Relaxed structures from a DFT study of Pt(MeCp)Me3 adsorbed on amorphous Al2O3 with 7.2 F per nm²

They can include metastable forms and reference structures, such as a clean host or a free molecule. Learned potentials proposed many of the starting structures, and made any amorphous part.

A slab (Al36C9F8H22O53Pt), relaxed in r2SCAN+rVV10 with the first 52 atoms held:
129
Lattice="10.3634 0 0 -0.0736 10.699 0 0 0 32" pbc="T T F"
H 0.559 4.656 5
H 9.607 0.713 5.199
H 5.632 10.403 5.731
O 0.467 5.129 5.829
O 9.748 10.666 5.761
H 9.216 6.821 6.071
O 5.081 10.394 6.52
H 5.85 3.325 6.611
H 1.074 0.032 6.696
O 8.667 6.339 6.703
O 9.895 2.857 6.856
O 7.309 9.059 6.923
O 7.394 1.112 7.008
O 5.21 2.731 7.013
O 2.407 3.369 7.13
Al 9.449 4.684 7.081
Al 1.776 5.05 7.104
O 2.843 6.349 7.106
Al 8.641 10.293 7.097
O 1.708 0.529 7.281
Al 1.059 2.227 7.485
Al 5.694 1.061 7.626
O 7.882 4.029 7.639
O 9.609 8.793 7.656
Al 8.473 2.212 7.85
Al 5.698 9.097 7.78
Al 8.071 7.673 7.858
O 3.776 9.044 8.201
Al 3.864 3.176 8.336
O 0.419 4.942 8.326
O 9.387 0.712 8.424
Al 3.141 7.388 8.432
O 4.031 1.361 8.509
O 6.329 7.542 8.528
Al 2.936 10.63 8.5
O 5.972 10.427 8.972
Al 6.879 4.149 9.114
O 0.801 2.328 9.245
O 5.134 4.168 9.174
Al 10.305 8.272 9.16
O 1.593 7.613 9.329
O 9.011 7.104 9.36
O 7.605 2.534 9.503
O 2.728 4.054 9.619
Al 0.226 0.58 9.739
O 4.096 6.629 9.674
Al 0.954 4.024 9.782
O 1.936 10.629 9.955
O 7.274 5.504 10.122
Al 5.875 6.843 10.183
O 9.971 9.604 10.252
Al 4.009 4.947 10.604
Al 8.878 5.941 10.708
Al 5.892 10.095 10.682
O 10.069 4.602 10.89
Al 8.134 1.845 11.043
Al 1.993 7.237 11.043
O 9.811 1.268 11.228
O 6.342 8.383 11.207
O 7.01 0.569 11.471
O 2.484 5.622 11.532
O 5.213 5.715 11.641
O 0.314 7.437 11.656
Al 2.6 10.431 11.684
O 4.459 10.554 11.662
Al 10.082 9.137 11.904
O 2.774 8.53 11.983
O 8.052 3.241 12.113
O 2.296 1.432 12.327
O 5.211 2.497 12.306
O 8.62 5.91 12.523
O 0.904 10.184 12.59
Al 0.448 1.203 12.75
Al 9.541 4.291 12.721
Al 5.745 0.697 12.935
F 0.408 3.003 12.949
Al 7.06 8.486 12.95
O 8.844 8.521 12.947
Al 3.61 2.33 13.059
Al 6.636 3.175 13.186
Al 2.262 5.218 13.272
Al 9.959 6.953 13.344
Al 5.144 5.961 13.375
O 0.553 5.43 13.48
O 3.198 3.863 13.623
Al 2.759 8.134 13.722
O 6.604 9.999 13.681
O 3.469 6.517 13.849
O 6.49 7.058 13.793
O 9.517 1.163 14.048
O 6.166 4.646 13.992
F 4.267 1.027 14.062
O 6.815 1.689 14.081
F 1.061 7.875 14.155
O 8.713 4.092 14.413
Al 7.639 5.645 14.413
Al 7.915 0.4 14.654
F 3.424 9.275 14.692
F 9.024 6.736 14.864
Al 9.418 2.627 15.138
F 8.221 9.914 15.773
F 0.502 2.957 15.869
F 8.296 1.805 16.144
H 5.817 3.093 16.065
H 7.525 8.005 16.54
C 7.138 5.767 16.649
C 6.824 7.193 16.677
H 4.888 8.263 16.718
C 5.433 7.332 16.78
C 5.887 5.057 16.895
H 8.118 5.353 16.878
C 4.858 6.018 16.92
C 5.72 3.586 17.035
H 3.806 5.792 17.023
H 4.737 3.347 17.437
H 6.483 3.155 17.684
Pt 6.25 6.452 18.78
H 8.62 7.322 19.369
H 4.547 8.153 19.725
H 7.423 8.585 19.747
C 7.651 7.522 19.829
H 5.705 4.224 20.031
H 7.469 4.481 19.967
C 4.905 7.204 20.124
C 6.505 4.955 20.162
H 4.081 6.496 20.216
H 7.681 7.233 20.878
H 5.362 7.364 21.098
H 6.491 5.324 21.186

A slab (Al36C9F8H22O53Pt), relaxed in r2SCAN+rVV10 with the first 52 atoms held:
129
Lattice="10.3634 0 0 -0.0736 10.699 0 0 0 32" pbc="T T F"
H 0.559 4.656 5
H 9.607 0.713 5.199
H 5.632 10.403 5.731
O 0.467 5.129 5.829
O 9.748 10.666 5.761
H 9.216 6.821 6.071
O 5.081 10.394 6.52
H 5.85 3.325 6.611
H 1.074 0.032 6.696
O 8.667 6.339 6.703
O 9.895 2.857 6.856
O 7.309 9.059 6.923
O 7.394 1.112 7.008
O 5.21 2.731 7.013
O 2.407 3.369 7.13
Al 9.449 4.684 7.081
Al 1.776 5.05 7.104
O 2.843 6.349 7.106
Al 8.641 10.293 7.097
O 1.708 0.529 7.281
Al 1.059 2.227 7.485
Al 5.694 1.061 7.626
O 7.882 4.029 7.639
O 9.609 8.793 7.656
Al 8.473 2.212 7.85
Al 5.698 9.097 7.78
Al 8.071 7.673 7.858
O 3.776 9.044 8.201
Al 3.864 3.176 8.336
O 0.419 4.942 8.326
O 9.387 0.712 8.424
Al 3.141 7.388 8.432
O 4.031 1.361 8.509
O 6.329 7.542 8.528
Al 2.936 10.63 8.5
O 5.972 10.427 8.972
Al 6.879 4.149 9.114
O 0.801 2.328 9.245
O 5.134 4.168 9.174
Al 10.305 8.272 9.16
O 1.593 7.613 9.329
O 9.011 7.104 9.36
O 7.605 2.534 9.503
O 2.728 4.054 9.619
Al 0.226 0.58 9.739
O 4.096 6.629 9.674
Al 0.954 4.024 9.782
O 1.936 10.629 9.955
O 7.274 5.504 10.122
Al 5.875 6.843 10.183
O 9.971 9.604 10.252
Al 4.009 4.947 10.604
Al 8.878 5.941 10.708
Al 5.888 10.098 10.682
O 10.067 4.601 10.89
Al 8.129 1.847 11.046
Al 1.994 7.236 11.042
O 9.806 1.266 11.23
O 6.341 8.384 11.204
O 7.002 0.575 11.47
O 2.485 5.621 11.533
O 5.213 5.717 11.642
O 0.314 7.436 11.655
Al 2.598 10.432 11.684
O 4.455 10.556 11.66
Al 10.083 9.137 11.902
O 2.774 8.528 11.984
O 8.043 3.242 12.117
O 2.289 1.432 12.325
O 5.204 2.504 12.316
O 8.619 5.909 12.524
O 0.903 10.181 12.592
Al 9.539 4.288 12.719
Al 0.441 1.199 12.754
Al 5.74 0.7 12.936
Al 7.063 8.491 12.944
O 8.845 8.523 12.944
F 0.401 2.998 12.95
Al 3.601 2.326 13.062
Al 6.63 3.177 13.203
Al 2.259 5.216 13.27
Al 9.959 6.955 13.343
Al 5.151 5.971 13.375
O 0.551 5.431 13.479
O 3.172 3.851 13.637
Al 2.762 8.13 13.723
O 6.601 10 13.673
O 3.471 6.51 13.85
O 6.498 7.065 13.791
O 6.164 4.655 14
F 4.257 1.018 14.059
O 9.51 1.157 14.06
O 6.807 1.688 14.089
F 1.063 7.873 14.154
O 8.718 4.091 14.406
Al 7.65 5.642 14.403
Al 7.9 0.397 14.661
F 3.433 9.258 14.701
F 9.018 6.751 14.86
Al 9.416 2.628 15.142
F 8.166 9.916 15.796
F 0.507 2.96 15.863
H 3.284 4.307 16.081
F 8.288 1.831 16.157
H 7.033 7.891 16.512
C 7.258 5.649 16.672
C 6.567 6.923 16.654
H 4.407 7.421 16.718
C 5.185 6.673 16.779
H 8.32 5.528 16.857
H 6.436 3.581 17.047
C 6.249 4.642 16.954
C 4.983 5.254 16.959
C 3.665 4.569 17.072
H 3.748 3.641 17.638
H 2.924 5.206 17.558
Pt 6.236 6.09 18.798
H 6.526 8.597 19.47
H 8.086 7.745 19.592
H 8.099 4.563 19.76
C 7.02 7.69 19.819
H 4.084 5.295 19.993
H 4.142 7.085 19.964
C 7.148 4.886 20.187
C 4.71 6.174 20.153
H 6.522 4.015 20.38
H 6.885 7.594 20.895
H 7.334 5.413 21.122
H 5.078 6.177 21.177

A slab (Al36C9F8H22O53Pt), relaxed in r2SCAN+rVV10 with the first 52 atoms held:
129
Lattice="10.3634 0 0 -0.0736 10.699 0 0 0 32" pbc="T T F"
H 0.559 4.656 5
H 9.607 0.713 5.199
H 5.632 10.403 5.731
O 0.467 5.129 5.829
O 9.748 10.666 5.761
H 9.216 6.821 6.071
O 5.081 10.394 6.52
H 5.85 3.325 6.611
H 1.074 0.032 6.696
O 8.667 6.339 6.703
O 9.895 2.857 6.856
O 7.309 9.059 6.923
O 7.394 1.112 7.008
O 5.21 2.731 7.013
O 2.407 3.369 7.13
Al 9.449 4.684 7.081
Al 1.776 5.05 7.104
O 2.843 6.349 7.106
Al 8.641 10.293 7.097
O 1.708 0.529 7.281
Al 1.059 2.227 7.485
Al 5.694 1.061 7.626
O 7.882 4.029 7.639
O 9.609 8.793 7.656
Al 8.473 2.212 7.85
Al 5.698 9.097 7.78
Al 8.071 7.673 7.858
O 3.776 9.044 8.201
Al 3.864 3.176 8.336
O 0.419 4.942 8.326
O 9.387 0.712 8.424
Al 3.141 7.388 8.432
O 4.031 1.361 8.509
O 6.329 7.542 8.528
Al 2.936 10.63 8.5
O 5.972 10.427 8.972
Al 6.879 4.149 9.114
O 0.801 2.328 9.245
O 5.134 4.168 9.174
Al 10.305 8.272 9.16
O 1.593 7.613 9.329
O 9.011 7.104 9.36
O 7.605 2.534 9.503
O 2.728 4.054 9.619
Al 0.226 0.58 9.739
O 4.096 6.629 9.674
Al 0.954 4.024 9.782
O 1.936 10.629 9.955
O 7.274 5.504 10.122
Al 5.875 6.843 10.183
O 9.971 9.604 10.252
Al 4.009 4.947 10.604
Al 8.877 5.942 10.708
Al 5.889 10.096 10.682
O 10.068 4.601 10.89
Al 8.13 1.846 11.045
Al 1.993 7.235 11.042
O 9.807 1.265 11.23
O 6.342 8.382 11.206
O 7.003 0.573 11.47
O 2.485 5.62 11.533
O 5.213 5.718 11.642
O 0.313 7.435 11.654
Al 2.599 10.429 11.684
O 4.456 10.554 11.66
Al 10.082 9.136 11.902
O 2.774 8.526 11.984
O 8.044 3.24 12.115
O 2.291 1.429 12.325
O 5.205 2.501 12.316
O 8.618 5.908 12.525
O 0.903 10.18 12.591
Al 9.541 4.286 12.717
Al 0.442 1.197 12.753
Al 5.741 0.698 12.936
F 0.403 2.997 12.949
Al 7.062 8.488 12.947
O 8.845 8.521 12.945
Al 3.603 2.324 13.061
Al 6.631 3.174 13.201
Al 2.26 5.215 13.27
Al 9.96 6.954 13.344
Al 5.152 5.97 13.376
O 0.552 5.43 13.478
O 3.174 3.849 13.635
Al 2.763 8.128 13.723
O 6.601 9.998 13.672
O 6.498 7.063 13.799
O 3.472 6.509 13.851
O 6.166 4.653 13.996
F 4.258 1.018 14.06
O 9.512 1.154 14.058
O 6.809 1.686 14.089
F 1.063 7.872 14.154
O 8.722 4.086 14.403
Al 7.652 5.637 14.401
Al 7.902 0.394 14.659
F 3.433 9.26 14.698
F 9.018 6.749 14.861
Al 9.421 2.625 15.14
F 8.167 9.915 15.796
F 0.512 2.957 15.859
H 3.321 4.197 16.085
F 8.294 1.831 16.158
H 6.995 7.834 16.565
C 7.281 5.598 16.667
C 6.556 6.852 16.688
H 8.348 5.502 16.837
C 5.184 6.562 16.825
H 4.384 7.288 16.795
C 6.303 4.556 16.934
H 6.52 3.499 16.995
C 5.021 5.134 16.971
C 3.723 4.412 17.079
H 3.843 3.456 17.59
H 2.981 5.002 17.618
Pt 6.282 5.939 18.816
H 6.549 8.425 19.576
H 8.193 4.41 19.673
H 8.12 7.587 19.654
C 7.056 7.511 19.887
H 4.158 5.069 20.006
C 7.247 4.7 20.135
H 4.205 6.857 20.076
C 4.782 5.941 20.203
H 6.64 3.81 20.308
H 6.932 7.375 20.96
H 7.446 5.194 21.085
H 5.171 5.891 21.218

A slab (Al36C9F8H22O53Pt), relaxed in r2SCAN+rVV10 with the first 52 atoms held:
129
Lattice="10.3634 0 0 -0.0736 10.699 0 0 0 32" pbc="T T F"
H 0.559 4.656 5
H 9.607 0.713 5.199
H 5.632 10.403 5.731
O 0.467 5.129 5.829
O 9.748 10.666 5.761
H 9.216 6.821 6.071
O 5.081 10.394 6.52
H 5.85 3.325 6.611
H 1.074 0.032 6.696
O 8.667 6.339 6.703
O 9.895 2.857 6.856
O 7.309 9.059 6.923
O 7.394 1.112 7.008
O 5.21 2.731 7.013
O 2.407 3.369 7.13
Al 9.449 4.684 7.081
Al 1.776 5.05 7.104
O 2.843 6.349 7.106
Al 8.641 10.293 7.097
O 1.708 0.529 7.281
Al 1.059 2.227 7.485
Al 5.694 1.061 7.626
O 7.882 4.029 7.639
O 9.609 8.793 7.656
Al 8.473 2.212 7.85
Al 5.698 9.097 7.78
Al 8.071 7.673 7.858
O 3.776 9.044 8.201
Al 3.864 3.176 8.336
O 0.419 4.942 8.326
O 9.387 0.712 8.424
Al 3.141 7.388 8.432
O 4.031 1.361 8.509
O 6.329 7.542 8.528
Al 2.936 10.63 8.5
O 5.972 10.427 8.972
Al 6.879 4.149 9.114
O 0.801 2.328 9.245
O 5.134 4.168 9.174
Al 10.305 8.272 9.16
O 1.593 7.613 9.329
O 9.011 7.104 9.36
O 7.605 2.534 9.503
O 2.728 4.054 9.619
Al 0.226 0.58 9.739
O 4.096 6.629 9.674
Al 0.954 4.024 9.782
O 1.936 10.629 9.955
O 7.274 5.504 10.122
Al 5.875 6.843 10.183
O 9.971 9.604 10.252
Al 4.009 4.947 10.604
Al 8.877 5.945 10.709
Al 5.89 10.094 10.683
O 10.068 4.607 10.889
Al 8.131 1.842 11.043
Al 1.986 7.235 11.04
O 9.808 1.266 11.227
O 6.342 8.38 11.21
O 7.008 0.568 11.469
O 2.483 5.625 11.528
O 5.214 5.713 11.645
O 0.305 7.431 11.654
Al 2.599 10.424 11.685
O 4.457 10.553 11.661
Al 10.076 9.135 11.903
O 2.768 8.524 11.975
O 8.049 3.242 12.109
O 2.293 1.425 12.319
O 5.215 2.501 12.298
O 8.614 5.902 12.533
O 0.9 10.178 12.59
Al 9.554 4.277 12.71
Al 0.445 1.197 12.751
Al 5.742 0.696 12.938
F 0.424 3 12.929
O 8.842 8.512 12.947
Al 3.61 2.326 13.037
Al 7.058 8.491 12.957
Al 6.635 3.17 13.192
Al 2.264 5.222 13.265
Al 5.147 5.959 13.38
Al 9.968 6.957 13.354
O 0.556 5.43 13.474
O 3.203 3.865 13.595
Al 2.764 8.138 13.718
O 6.599 10.001 13.676
O 6.492 7.06 13.802
O 3.474 6.518 13.851
O 9.512 1.168 14.046
O 6.178 4.649 14.003
F 4.266 1.043 14.058
O 6.812 1.688 14.083
F 1.066 7.871 14.154
Al 7.677 5.642 14.326
O 8.732 4.086 14.391
F 3.425 9.319 14.633
Al 7.909 0.397 14.657
F 9.019 6.723 14.865
Al 9.419 2.625 15.14
H 4.001 3.781 15.749
F 0.523 2.942 15.84
F 8.225 9.915 15.764
H 6.908 6.525 16.044
F 8.285 1.833 16.149
H 7.269 4.711 16.261
H 2.341 6.023 16.291
H 4.435 7.37 16.356
C 7.119 5.691 16.73
C 4.102 3.875 16.82
H 1.242 4.849 17.013
C 2.105 5.488 17.214
H 5.812 8.045 17.247
H 5.824 2.519 17.309
H 8.013 5.953 17.294
C 4.935 7.402 17.327
C 5.048 3.188 17.654
C 3.257 4.655 17.657
Pt 5.415 5.469 17.88
H 1.832 6.226 17.968
H 4.253 7.822 18.068
C 4.8 3.551 18.995
C 3.708 4.486 19.004
H 7.005 7.273 19.028
C 6.509 6.373 19.386
H 7.26 5.667 19.745
H 5.349 3.209 19.858
H 3.254 4.931 19.876
H 5.835 6.636 20.201
